Relaxed structures: amorphous Ge22As7Te71

A learned potential made each cell by melting and quenching, and DFT then relaxed it at 0 K.

A cell of the glass, with its volume free (As6Ge22Te70), relaxed in r2SCAN+rVV10:
98
Lattice="15.1201 0 0 0 15.1201 0 0 0 15.1201" pbc="T T T"
Te 6.158 4.619 0.007
Te 8.341 12.097 0.192
Te 6.211 0.932 0.293
Te 9.909 1.13 0.654
Te 10.395 4.951 0.995
Te 10.991 9.382 1.118
Te 0.533 7.566 1.2
Ge 13.58 3.96 1.33
Ge 6.715 13.745 1.442
Te 1.134 3.481 1.698
Te 4.47 12.494 1.989
Ge 3.242 14.855 2.203
As 6.371 5.68 2.407
Ge 10.814 7.142 2.418
Te 6.915 9.895 2.538
Te 2.061 9.632 2.718
Te 12.221 13.093 2.731
Te 14.52 11.371 2.759
Te 3.858 5.461 3.14
Ge 10.813 11.006 3.22
Te 7.448 3.501 3.392
Te 13.171 6.484 3.399
Te 4.458 1.531 3.644
Te 7.879 14.086 3.738
Te 1.097 14.458 3.663
Ge 8.469 11.525 3.877
As 0.175 2.821 4.077
Te 9.377 7.104 4.617
Te 5.831 8.442 4.693
Ge 2.113 1.518 4.802
Te 10.928 3.157 4.823
Te 0.747 5.121 5.174
Ge 11.5 5.661 5.267
Te 2.636 8.778 5.336
Ge 14.077 10.935 5.323
Te 11.636 10.047 5.506
As 7.095 4.308 5.826
Te 4.659 5.48 5.809
As 5.753 10.59 6.312
Te 8.362 10.994 6.432
Te 14.447 13.282 6.493
Te 0.068 8.932 6.55
Te 6.489 1.935 6.789
Te 10.692 14.813 6.756
Ge 11.526 2.179 7.125
Te 2.486 12.943 7.23
Te 2.49 1.991 7.303
Te 14.145 1.922 7.37
Te 12.602 6.386 7.512
Ge 0.796 4.085 7.649
Te 8.629 7.052 8.01
Te 5.13 13.402 8.119
Te 2.984 9.133 8.682
Te 5.776 9.345 8.653
Te 6.19 5.733 8.783
Te 8.839 14.877 8.756
Ge 10.621 5.652 9.021
Te 10.813 10.565 9.139
Te 10.167 3.091 9.199
Te 13.981 12.792 9.266
Te 6.346 2.992 9.377
Ge 1.374 13.534 9.567
Te 2.717 4.992 9.945
Te 13.52 1.198 10.181
Te 12.491 8.97 10.643
As 10.118 13.474 10.646
Ge 4.654 13.446 10.679
Ge 2.858 7.504 10.76
Te 8.515 11.386 10.775
Te 1.478 1.028 10.86
Te 2.603 11.97 11.281
Te 4.272 0.822 11.421
Te 13.532 3.742 11.388
Te 10.981 6.747 11.392
Te 7.084 7.36 11.677
Te 0.723 8.438 11.937
Te 8.868 0.14 12.281
Te 8.884 4.117 12.33
Te 4.273 4.369 12.292
Te 6.452 12.884 12.41
Ge 4.603 7.022 12.5
Te 13.96 12.838 12.731
Ge 0.501 2.846 12.754
Te 12.783 0.337 12.996
Ge 10.56 2.117 13.277
Te 5.153 10.239 13.516
Te 11.449 11.942 13.457
Te 1.573 5.006 13.822
Te 8.286 8.145 14.059
Ge 1.818 8.694 14.313
Ge 3.68 12.39 14.27
Te 13.977 5.721 14.418
Ge 9.937 13.987 14.397
Ge 8.506 5.585 14.457
As 4.154 8.034 14.675
Te 3.484 0.69 14.862
Te 1.343 11.169 14.919
Te 14.637 1.611 14.965

A cell of the glass, with its volume free (As8Ge22Te72), relaxed in r2SCAN+rVV10:
102
Lattice="15.2472 0 0 0 15.2472 0 0 0 15.2472" pbc="T T T"
Ge 11.3 5.637 0.409
Te 5.35 6.825 0.531
Te 4.001 11.951 0.513
Te 13.688 6.789 0.593
Te 11.698 15.137 0.764
Te 2.326 3.754 0.895
Te 1.414 8.789 0.971
Ge 13.192 2.01 1.056
Te 9.458 7.211 1.332
Te 7.969 10.591 1.387
Te 1.066 13.076 1.503
Ge 14.666 10.542 1.665
Te 4.927 4.274 1.784
Te 3.974 0.673 2.213
Te 11.637 3.767 2.225
Te 12.67 8.507 2.522
Ge 4.896 13.464 2.454
Te 7.508 13.156 2.735
Te 15 1.4 2.804
Te 0.84 5.091 2.799
As 14.151 14.171 2.763
Te 9.265 1.898 2.895
Te 7.996 4.305 3.314
Te 4.597 6.921 3.462
Te 10.826 12.119 3.666
Te 4.566 9.842 3.974
Ge 1.643 12.257 3.963
Te 7.092 0.595 4.266
Te 8.261 9.038 4.426
Te 1.508 9.723 4.699
As 3.916 12.897 4.669
Te 3.182 0.197 4.928
Te 9.761 5.629 5
Te 13.719 6.017 4.971
Te 1.88 3.642 5.103
Te 14.987 13.558 5.179
Te 11.156 14.331 5.258
Ge 9.414 11.034 5.601
Te 14.025 10.017 5.907
Ge 8.644 14.617 5.971
Te 5.807 3.417 6.221
As 7.442 12.452 6.202
Te 3.267 6.855 6.259
Te 13.267 2.125 6.39
Ge 14.881 4.185 6.379
Ge 4.799 8.986 6.459
Te 7.288 8.16 6.905
Te 9.947 3.941 7.128
Ge 13.923 7.577 7.161
Ge 3.465 2.635 7.342
Te 11.19 7.78 7.609
Ge 5.542 5.716 7.713
Te 10.925 10.494 7.726
Te 2.581 13.549 7.935
Te 4.799 0.046 7.982
Te 9.136 0.554 8.24
Te 0.37 10.675 8.172
Te 4.155 10.621 8.489
Te 13.233 14.258 8.541
Ge 6.521 2.768 8.849
Te 0.056 4.902 8.84
Te 7.635 12.098 8.843
Ge 13.614 1.545 8.893
As 9.974 13.413 8.961
Te 8.211 4.941 9.077
Te 4.153 4.069 9.55
Te 0.743 2.281 9.683
Te 5.404 8.461 9.939
Ge 6.125 14.065 10.056
Te 11.774 2.608 10.442
Te 13.984 10.913 10.393
Ge 14.33 13.499 10.726
Te 1.573 14.327 10.878
Te 8.614 8.288 11.106
Te 4.807 12.395 11.531
Te 9.977 13.656 11.541
Te 8.162 2.224 11.666
Ge 7.701 14.891 11.83
Te 11.126 7.593 12.121
Te 4.08 1.848 12.201
Te 6.145 5.365 12.23
Ge 3.959 8.52 12.189
Te 2.176 10.421 12.26
Te 0.126 6.914 12.427
Ge 12.393 1.445 12.701
Te 2.806 6.221 12.758
Te 13.233 14.14 13.012
Te 10.479 5.077 13.19
As 6.184 2.974 13.304
As 8.13 8.415 13.687
Te 1.08 14.985 13.73
Ge 0.523 9.105 13.809
Ge 4.824 13.626 13.873
Te 14.03 3.024 14.048
Te 5.728 9.448 13.981
Te 10.177 1.413 14.147
As 3.531 0.395 14.318
Te 13.751 10.713 14.26
Te 7.251 14.427 14.359
As 7.726 6.061 14.525
Te 10.066 11.401 15.05
Ge 11.435 9.022 15.221

A cell of the glass, with its volume free (As6Ge22Te70), relaxed in r2SCAN+rVV10:
98
Lattice="15.029 0 0 0 15.029 0 0 0 15.029" pbc="T T T"
Te 9.191 5.366 0.097
Te 12.779 12.915 0.242
Te 1.982 13.124 0.497
Ge 4.45 3.408 0.859
Te 14.692 9.317 0.95
Te 8.982 14.382 1.059
Te 0.03 3.328 1.203
Te 3.751 7.901 1.308
Ge 11.147 11.114 1.277
Te 12.099 8.692 1.469
As 0.719 5.808 1.635
Ge 2.372 2.353 1.833
Te 11.191 4.63 2.084
Ge 2.532 14.968 2.267
Te 7.995 7.366 2.58
Te 12.822 0.208 2.705
Te 3.146 5.564 2.809
Te 4.495 11.555 2.911
Te 5.178 14.971 2.964
Ge 10.479 14.178 3.185
Te 6.328 4.398 3.297
Te 7.304 11.653 3.271
Te 0.785 11.872 3.536
Te 10.76 11.659 3.79
Ge 9.776 5.891 3.879
Ge 5.111 2.309 4.23
Te 2.517 2.721 4.482
Te 1.262 14.468 4.473
Te 12.35 2.216 4.607
Te 6.957 8.765 4.834
Te 2.962 8.792 5.007
Te 9.139 0.219 5.101
Ge 2.966 11.603 5.233
Te 11.538 7.208 5.28
Ge 7.274 13.357 5.295
Te 8.475 4.059 5.37
Ge 4.893 14.217 5.621
Te 14.841 4.307 6.12
Te 14.27 9.763 6.314
Te 5.17 7.205 6.354
Te 5.921 1.583 6.57
As 1.091 7.873 6.59
Te 13.013 0.539 6.716
Te 8.027 11.614 7.147
Te 9.923 8.043 7.316
Te 10.658 3.76 7.471
Ge 14.75 2.217 7.727
Te 2.043 4.92 7.68
Te 0.298 12.419 7.728
Te 6.818 5.133 7.792
Te 4.566 11.212 8.08
Te 2.193 1.426 8.177
Ge 9.371 5.736 8.449
Te 11.194 12.995 8.721
Te 13.425 6.44 8.907
Te 1.91 8.615 9.049
Ge 14.07 9.184 9.007
Te 5.019 13.916 9.073
Te 9.369 0.163 9.194
As 2.174 11.267 9.205
Ge 7.663 13.209 9.179
Te 0.832 14.484 9.587
Te 13.324 2.603 9.905
Te 11.212 9.867 9.895
Ge 0.857 5.807 10.108
Te 5.183 6.04 10.187
Te 5.205 1.95 10.349
Te 6.185 8.663 10.392
Te 7.886 2.666 10.457
Ge 11.787 7.366 10.809
Te 9.558 5.972 11.036
Te 12.511 13.506 11.079
Te 7.951 11.668 11.242
Te 0.268 3.565 11.557
Ge 4.529 13.55 11.758
Te 14.576 10.735 11.934
As 12.011 11.122 12.154
Te 3.532 11.153 12.238
As 3.338 0.659 12.359
Ge 5.797 4.34 12.419
Te 11.137 3.016 12.452
Te 1.858 7.767 12.634
Ge 8.918 1.529 12.714
Te 6.919 13.812 12.792
Ge 6.772 8.626 12.944
Te 12.673 6.889 13.214
Ge 14.597 8.633 13.431
Te 9.327 8.933 13.472
Te 3.173 4.2 13.632
Te 1.103 14.936 13.66
Te 6.427 6.361 14.135
As 10.787 14.326 14.106
Te 5.238 10.392 14.244
Te 5.01 0.898 14.356
Te 12.231 1.481 14.493
Te 7.679 2.975 14.68
Ge 2.296 6.396 14.792
Te 8.966 11.372 14.888

A cell of the glass, with its volume free (As8Ge22Te72), relaxed in r2SCAN+rVV10:
102
Lattice="15.1974 0 0 0 15.1974 0 0 0 15.1974" pbc="T T T"
Te 6.003 4.452 0.253
Te 1.233 1.379 0.511
Te 2.798 7.774 0.579
Te 8.808 12.951 0.797
Te 5.33 0.356 0.942
Ge 14.27 2.748 1.194
Te 10.335 3.762 1.62
Te 0.166 5.095 1.615
Te 14.819 9.561 1.677
Ge 3.223 10.122 1.696
Te 0.609 14.14 1.732
Te 9.532 0.246 1.759
Te 8.364 7.13 1.766
Ge 12.067 14.862 1.767
Ge 5.541 2.669 2.082
Te 5.747 10.617 2.106
Te 9.484 9.697 2.939
Te 12.656 12.682 3.099
Te 13.164 1.659 3.248
Te 12.185 6.58 3.426
Te 3.437 3.223 3.505
Te 5.17 6.96 3.705
Te 1.748 10.81 3.746
Ge 14.143 8.217 3.835
Te 7.471 3.029 3.876
Te 4.478 14.228 4.133
Te 10.271 12.144 4.344
Ge 5.59 9.438 4.383
Te 7.175 13.739 4.424
Te 1.119 6.838 4.664
Ge 10.446 8.031 4.754
Ge 5.295 3.566 5.326
Te 0.184 14.996 5.259
Te 13.583 10.153 5.526
Te 10.533 0.238 5.594
Te 8.615 6.378 5.672
Te 3.605 10.343 5.805
Ge 7.762 0.71 5.925
Ge 11.472 2.849 5.938
Te 14.882 4.366 5.993
Te 7.432 10.303 6.011
Te 4.966 5.949 6.283
Ge 3.554 14.149 6.565
Te 1.224 12.897 6.712
Te 2.577 1.437 6.801
Te 11.535 8.982 6.918
Te 1.066 7.939 7.358
Te 5.268 2.133 7.523
Te 13.764 2.106 7.574
Te 9.542 3.576 7.645
As 6.266 8.702 7.724
As 8.455 7.6 8
Ge 7.389 14.504 8.144
Ge 10.765 14.741 8.12
Ge 0.454 5.509 8.203
Te 5.112 13.218 8.439
Te 13.179 13.904 8.546
Te 9.288 12.602 8.654
Te 2.634 4.542 9.206
Ge 9.81 1.587 9.294
Te 2.724 10.909 9.54
Ge 1.786 2.018 9.577
Te 7.297 5.845 9.612
As 2.658 8.306 9.748
Te 13.534 5.799 9.771
Ge 13.196 3.222 9.936
Te 1.173 14.066 9.887
Te 6.535 10.001 9.987
Te 7.551 0.843 10.296
Te 12.281 10.177 10.304
As 3.824 1.002 10.728
Te 0.171 11.305 10.684
Te 0.358 8.389 10.88
Te 10.505 8.234 11.168
Te 12.418 13.985 11.228
Te 11.044 2.719 11.282
Ge 10.552 12.041 11.258
As 7.105 7.787 11.402
Te 14.993 2.491 11.799
Te 4.735 6.92 12.286
Te 2.273 14.808 12.307
Te 4.533 2.814 12.502
Te 0.235 5.172 12.49
Te 5.807 13.71 12.915
Te 3.739 10.324 13.045
Te 9.051 5.505 13.128
Te 8.585 1.563 13.42
As 8.398 13.117 13.378
Ge 9.943 9.291 13.53
Ge 6.037 1.004 13.728
Te 7.653 10.571 13.656
As 4.982 8.457 14.443
Te 12.85 14.838 14.436
As 13.638 9.008 14.488
Te 11.754 10.853 14.47
Te 14.905 12.893 14.597
Te 1.881 4.474 14.674
Te 12.452 6.738 14.68
Te 12.155 3.056 14.773
Ge 8.462 3.73 14.913
Ge 9.872 7.262 14.904
Te 2.858 11.997 15.074

A cell of the glass, with its volume free (As6Ge22Te70), relaxed in r2SCAN+rVV10:
98
Lattice="15.053 0 0 0 15.053 0 0 0 15.053" pbc="T T T"
Te 8.949 2.362 0.067
Te 2.792 14.364 0.169
Te 10.487 14.342 0.632
Ge 8.539 12.507 0.822
Te 6.079 1.331 1.354
Te 6.721 9.988 1.392
Ge 4.192 10.859 1.594
Te 14.717 7.073 1.749
Te 14.247 14.773 1.731
Ge 1.221 9.154 1.783
Ge 13.378 2.16 1.939
Te 7.909 5.652 1.876
Ge 6.797 13.949 2.176
Te 10.081 10.874 2.335
Te 14.811 11.294 2.27
Te 5.483 6.503 2.709
Te 0.504 3.45 2.855
Te 4.588 13.03 3.205
As 10.652 14.779 3.164
Te 3.148 9.115 3.512
Te 11.405 2.674 3.634
Te 12.026 5.327 3.562
Ge 7.791 10.538 3.876
Te 6.413 2.362 4.031
Te 12.396 9.128 4.105
Te 11.653 12.554 4.1
Ge 0.375 14.636 4.072
Te 4.469 4.285 4.265
Te 8.276 14.517 4.289
Te 2.113 1.562 4.355
Te 1.433 12.237 4.358
Te 8.385 7.907 4.583
Ge 14.184 4.633 4.863
Te 0.776 6.58 5.313
Te 13.274 14.844 5.666
Ge 10.522 8.768 5.901
Ge 13.867 8.136 6.043
Te 5.834 8.82 6.083
Te 3.32 14.73 6.57
Te 13.931 2.934 6.882
Te 5.844 13.551 6.891
Te 8.293 3.062 6.987
Te 0.099 10.139 7.104
Te 6.957 5.493 7.178
Te 9.493 10.843 7.156
Te 11.87 7.168 7.498
Te 10.177 0.115 7.851
Te 3.917 10.206 7.916
Ge 7.597 9.221 7.982
As 13.45 13.954 8.189
As 4.577 3.199 8.507
As 8.662 7.013 8.628
Te 2.646 7.412 8.657
Ge 6.73 1.97 8.805
Te 0.826 13.153 8.825
Te 3.029 1.045 9.029
Te 14.065 4.776 8.959
As 0.245 8.457 9.131
Ge 6.305 14.636 9.237
Te 10.511 4.051 9.458
Te 8.685 13.536 9.511
Te 13.861 1.09 9.563
Ge 11.283 1.6 9.75
Te 1.603 4.973 9.847
Te 6.013 10.36 9.755
Te 12.098 11.395 9.835
Ge 14.53 11.899 10.74
Te 7.29 6.482 10.798
Te 4.814 3.913 11.016
Te 1.201 9.973 11.023
Te 11.322 9.074 11.084
Te 7.258 2.446 11.394
Ge 5.086 0.275 11.491
Te 3.364 12.963 11.544
Te 3.877 7.436 11.664
Te 10.424 0.749 12.034
Te 11.09 5.043 12.028
Te 1.491 1.859 12.241
Te 14.584 6.427 12.505
Te 7.709 8.626 12.496
Te 14.219 13.452 12.81
Ge 1.581 14.377 12.849
Te 8.991 12.025 13.266
Ge 1.858 7.234 13.356
Ge 10.979 2.864 13.519
Ge 10.803 10.08 13.478
Te 6.583 14.298 13.568
Ge 4.599 12.559 14.038
Te 5.208 7.091 14.176
Te 3.311 2.046 14.428
Te 7.432 4.579 14.384
Te 2.021 9.669 14.429
Te 13.288 10.263 14.401
Te 13.362 3.272 14.63
Ge 13.476 7.655 14.562
As 9.417 8.442 14.692
Te 2.971 5.541 15.016
Te 11.116 6.495 14.961

A cell of the glass, with its volume free (As8Ge22Te72), relaxed in r2SCAN+rVV10:
102
Lattice="15.2565 0 0 0 15.2565 0 0 0 15.2565" pbc="T T T"
Ge 7.224 14.442 0.12
Ge 10.042 12.017 0.175
Te 12.541 11.283 0.303
Te 4.842 3.093 0.412
Te 9.863 14.56 0.45
Te 13.231 0.959 0.515
Te 9.762 6.8 0.588
Te 5.968 5.637 0.696
Te 1.738 5.229 0.876
Te 5.614 9.56 0.925
Te 1.269 9.905 1.043
Te 12.826 3.519 1.551
Te 0.788 13.139 1.633
Te 9.27 9.981 1.729
Te 12.284 6.84 1.873
Te 0.175 0.598 2.265
Te 9.658 2.837 2.323
Ge 5.795 12.049 2.327
Ge 3.438 9.46 2.463
Te 6.196 14.87 2.513
Te 6.99 2.377 3.092
Te 8.306 7.214 3.152
Te 3.25 6.987 3.25
Te 3.071 1.677 3.414
Te 1.301 4.004 3.393
Ge 7.726 11.025 3.657
Te 13.387 10.192 3.939
Ge 14.82 12.458 3.87
Te 3.856 11.431 4.058
Te 14.551 6.287 4.311
Te 12.978 14.231 4.374
As 1.148 8.062 4.549
As 10.363 6.484 4.637
Ge 10.154 2.874 4.912
Te 9.334 12.618 5.02
Te 6.806 8.98 5.16
Ge 11.868 11.972 5.184
Te 12.72 2.992 5.306
Te 4.632 1.897 5.728
Te 8.554 0.984 5.892
As 8.982 4.809 5.873
Te 1.006 12.366 6.07
Te 10.753 8.475 6.262
Te 6.326 13.358 6.505
Te 3.817 14.587 6.494
Te 2.634 7.232 6.556
Ge 14.757 9.989 6.621
Te 0.641 1.091 6.743
Te 1.101 3.855 6.789
Ge 8.397 9.489 7.247
Ge 14.201 13.789 7.389
Te 13.725 7.188 7.678
Te 12.679 11.435 7.71
Te 5.267 4.709 7.846
Ge 12.3 3.193 7.88
Te 10.131 4.615 8.197
Ge 9.547 0.358 8.264
Te 7.919 7.144 8.479
Ge 0.984 7.378 8.541
Ge 2.924 3.98 8.718
Te 12.032 0.757 8.881
Te 9.625 13.024 9.048
Te 5.246 7.177 9.205
As 6.515 13.187 9.153
Ge 0.915 0.843 9.339
As 14.101 4.32 9.278
Te 0.893 9.861 9.411
Te 3.816 13.133 9.491
Te 6.761 10.576 9.589
Te 3.391 1.629 9.746
Te 0.38 13.613 9.796
Te 7.754 1.37 9.876
Ge 12.812 7.737 10.122
Te 10.692 9.232 10.188
Te 2.02 5.83 10.392
Te 14.624 2.263 10.871
Te 12.414 5.338 11.135
Te 4.515 11.049 11.289
Te 14.586 9.127 11.601
Te 12.523 13.114 11.581
Ge 9.872 13.608 11.645
Te 5.688 4.49 11.823
Te 9.154 6.077 12.038
Ge 8.847 0.649 12.15
Ge 11.828 10.429 12.297
Te 10.947 2.078 12.566
As 4.763 0.969 12.726
Te 9.13 11.366 12.915
Te 7.41 8.016 12.963
As 3.848 3.226 13.144
Ge 5.411 6.452 13.527
Te 3.027 7.526 13.525
Te 6.053 12.63 13.521
Te 7.095 1.571 14.086
Te 13.897 13.187 14.073
Te 0.637 3.653 14.164
Te 9.905 4.348 14.195
As 13.336 4.289 14.303
Te 3.4 12.827 14.396
Ge 3.416 9.969 14.552
Te 3.135 0.397 14.666
Te 13.567 6.896 14.683
